Relaxed surfaces of SnCa3Te4 (Pm-3m)

Miller indices refer to the conventional cell with roughly a = 6.3 Å. A slab's termination, or an adsorbate's site, needn't be the most stable one. Unless it was free, the lattice is the bulk crystal's, which may come from another functional.

A (100) slab (6 Ca, 2 Sn and 8 Te atoms), relaxed in r2SCAN+rVV10 with the first 8 atoms held:
16
Lattice="6.3458 0 0 0 6.3458 0 0 0 24.5387" pbc="T T F"
Sn 0 0 10.683
Te 3.173 0 10.683
Te 0 3.173 10.683
Ca 3.173 3.173 10.683
Te 0 0 13.856
Ca 3.173 0 13.856
Ca 0 3.173 13.856
Te 3.173 3.173 13.856
Te 3.173 3.173 7.42
Te 0 0 7.493
Ca 3.173 0 7.621
Ca 0 3.173 7.621
Sn 0 0 16.845
Te 3.173 0 17.014
Te 0 3.173 17.014
Ca 3.173 3.173 16.953

A (110) slab (9 Ca, 3 Sn and 12 Te atoms), relaxed in r2SCAN+rVV10:
24
Lattice="6.3458 0 0 0 8.9743 0 0 0 28.4814" pbc="T T F"
Te 0 2.166 7.456
Ca 3.173 2.227 7.826
Sn 0 4.239 9.618
Te 3.173 4.514 9.734
Ca 0 0.115 9.837
Te 3.173 8.913 9.75
Te 0 2.39 11.931
Ca 3.173 2.273 11.967
Ca 3.173 6.736 11.987
Te 0 6.814 12.024
Te 3.173 0.024 14.241
Te 3.173 4.504 14.241
Ca 0 4.578 14.241
Sn 0 8.827 14.241
Ca 3.173 2.273 16.515
Ca 3.173 6.736 16.495
Te 0 6.814 16.457
Te 0 2.39 16.551
Ca 0 0.115 18.644
Te 3.173 4.514 18.747
Te 3.173 8.913 18.731
Sn 0 4.239 18.863
Ca 3.173 2.227 20.656
Te 0 2.166 21.026

A (310) slab (18 Ca, 6 Sn and 24 Te atoms), relaxed in r2SCAN+rVV10 with the first 20 atoms held:
48
Lattice="6.3458 0 0 0 20.0671 0 0 0 29.067" pbc="T T F"
Sn 0 2.007 12.527
Te 3.173 2.007 12.527
Ca 0 12.04 12.527
Te 3.173 12.04 12.527
Te 0 9.03 13.53
Ca 3.173 9.03 13.53
Te 0 19.064 13.53
Ca 3.173 19.064 13.53
Ca 0 6.02 14.533
Te 3.173 6.02 14.533
Sn 0 16.054 14.533
Te 3.173 16.054 14.533
Te 0 3.01 15.537
Ca 3.173 3.01 15.537
Te 0 13.044 15.537
Ca 3.173 13.044 15.537
Ca 0 0 16.54
Te 3.173 0 16.54
Sn 0 10.034 16.54
Te 3.173 10.034 16.54
Te 0 17.065 7.531
Ca 3.173 16.844 7.798
Te 3.173 13.917 8.493
Sn 0 14.204 8.578
Te 0 10.948 9.546
Ca 3.173 10.959 9.628
Te 3.173 7.98 10.543
Ca 0 17.953 10.539
Te 3.173 18.081 10.542
Sn 0 8.149 10.662
Te 0 4.912 11.546
Te 0 14.995 11.456
Ca 3.173 15.034 11.468
Ca 3.173 4.996 11.614
Ca 3.173 17.072 17.403
Te 0 17.069 17.534
Te 0 6.963 17.579
Ca 3.173 7.008 17.555
Ca 0 14.065 18.428
Te 3.173 4.049 18.607
Te 3.173 14.141 18.615
Sn 0 4.248 18.799
Ca 3.173 11.131 19.397
Te 0 11.124 19.549
Ca 0 8.121 20.442
Te 3.173 8.258 20.609
Ca 3.173 5.325 21.303
Te 0 5.214 21.654

A (210) slab (12 Ca, 4 Sn and 16 Te atoms), relaxed in r2SCAN+rVV10 with the first 16 atoms held:
32
Lattice="6.3458 0 0 0 14.1896 0 0 0 24.9527" pbc="T T F"
Te 0 5.676 10.348
Ca 3.173 5.676 10.348
Ca 0 12.771 10.348
Te 3.173 12.771 10.348
Sn 0 2.838 11.767
Te 3.173 2.838 11.767
Te 0 9.933 11.767
Ca 3.173 9.933 11.767
Te 0 0 13.186
Ca 3.173 0 13.186
Ca 0 7.095 13.186
Te 3.173 7.095 13.186
Te 0 4.257 14.605
Ca 3.173 4.257 14.605
Sn 0 11.352 14.605
Te 3.173 11.352 14.605
Te 3.173 4.204 7.463
Te 0 11.397 7.476
Ca 0 4.149 7.743
Ca 3.173 11.184 7.75
Te 0 1.38 8.983
Ca 3.173 1.56 9.023
Te 3.173 8.498 8.965
Sn 0 8.801 8.985
Ca 0 1.339 15.953
Te 3.173 1.473 16.025
Ca 3.173 8.347 15.962
Te 0 8.515 16.054
Sn 0 5.804 17.177
Ca 3.173 12.933 17.192
Te 3.173 5.692 17.385
Te 0 12.734 17.381
